Relaxed structures: I4/mmm Cs2HgO2(001) on Pm-3m SrZrO3(100)

1 cell of Cs2HgO2(001) on 1 of SrZrO3(100), with [100] along [010]; the film is strained by −5.0% and −5.0% in the plane and +4.7% along its normal. The learned potential PET-MAD placed the film on the substrate, for up to three pairs of terminations. DFT then relaxed up to 6 Å on each side of the interface, with the rest of the substrate held and the rest of the film rigid, and the same atoms of each slab alone.

The interface (6 Cs, 3 Hg, 21 O, 5 Sr and 5 Zr atoms), relaxed in r2SCAN+rVV10:
40
Lattice="4.1398 0 0 0 4.1398 0 0 0 56" pbc="T T F"
O 2.052 2.053 7.601
Sr 0.012 0.011 7.912
Zr 2.069 2.069 9.627
O 4.137 2.063 9.684
O 2.067 4.137 9.683
O 2.069 2.069 11.758
Sr 0 4.137 11.819
O 2.07 0 13.814
O 0 2.07 13.814
Zr 2.07 2.07 13.814
Sr 0 0 15.884
O 2.07 2.07 15.884
O 2.07 0 17.954
O 0 2.07 17.954
Zr 2.07 2.07 17.954
Sr 0 0 20.024
O 2.07 2.07 20.024
O 0.002 2.06 22.084
Zr 2.07 2.068 22.085
O 2.076 4.136 22.084
Sr 4.132 0.008 24.182
O 2.074 2.063 24.161
O 0.001 2.065 26.101
O 2.072 4.137 26.101
Zr 2.069 2.068 26.177
Cs 0 4.135 28.309
O 2.071 2.067 28.43
Hg 2.07 2.056 30.394
O 2.07 2.044 32.355
Cs 4.139 4.115 32.944
Cs 2.071 2.045 35.433
O 0.002 4.114 36.021
Hg 0.001 4.115 38.007
O 0 4.115 39.993
Cs 2.07 2.046 40.579
Cs 0.001 4.115 43.068
O 2.072 2.045 43.656
Hg 2.074 2.046 45.627
O 2.08 2.048 47.594
Cs 0.007 4.117 48.33

The strained slab of I4/mmm Cs2HgO2(001) alone (6 Cs, 3 Hg and 6 O atoms), relaxed in r2SCAN+rVV10:
15
Lattice="4.1398 0 0 0 4.1398 0 0 0 34.56" pbc="T T F"
Cs 0.008 4.111 7.017
O 2.08 2.043 7.691
Hg 2.074 2.034 9.658
O 2.068 2.025 11.624
Cs 4.139 4.096 12.232
Cs 2.07 2.025 14.721
O 0.001 4.095 15.309
Hg 0.001 4.096 17.295
O 4.139 4.096 19.281
Cs 2.069 2.026 19.867
Cs 0 4.095 22.356
O 2.071 2.025 22.944
Hg 2.074 2.027 24.915
O 2.079 2.028 26.882
Cs 0.006 4.098 27.618

The interface (6 Cs, 3 Hg, 21 O, 5 Sr and 5 Zr atoms), relaxed in r2SCAN+rVV10:
40
Lattice="4.1398 0 0 0 4.1398 0 0 0 56" pbc="T T F"
O 0.002 2.064 7.544
Zr 2.068 2.065 7.531
O 2.075 4.136 7.543
Sr 4.132 4.134 9.364
O 2.075 2.068 9.484
O 0.004 2.07 11.57
Zr 2.071 2.069 11.576
O 2.084 4.139 11.573
Sr 0 0 13.622
O 2.07 2.07 13.622
O 2.07 0 15.691
O 0 2.07 15.691
Zr 2.07 2.07 15.691
Sr 0 0 17.761
O 2.07 2.07 17.761
O 2.07 0 19.831
O 0 2.07 19.831
Zr 2.07 2.07 19.831
O 2.157 2.075 21.897
Sr 4.024 4.131 21.869
O 0.002 2.076 23.937
O 2.096 0.002 23.968
Zr 2.023 2.07 23.984
Sr 3.917 4.137 25.863
O 2.271 2.072 26.029
O 3.947 4.136 28.473
Cs 1.871 2.066 28.618
Hg 3.94 4.134 30.456
O 3.93 4.13 32.422
Cs 1.861 2.061 33.019
Cs 3.932 4.13 35.508
O 1.863 2.06 36.096
Hg 1.863 2.061 38.082
O 1.861 2.061 40.068
Cs 3.931 4.131 40.654
Cs 1.862 2.06 43.143
O 3.933 4.13 43.731
Hg 3.936 4.131 45.702
O 3.942 4.133 47.668
Cs 1.869 2.063 48.405
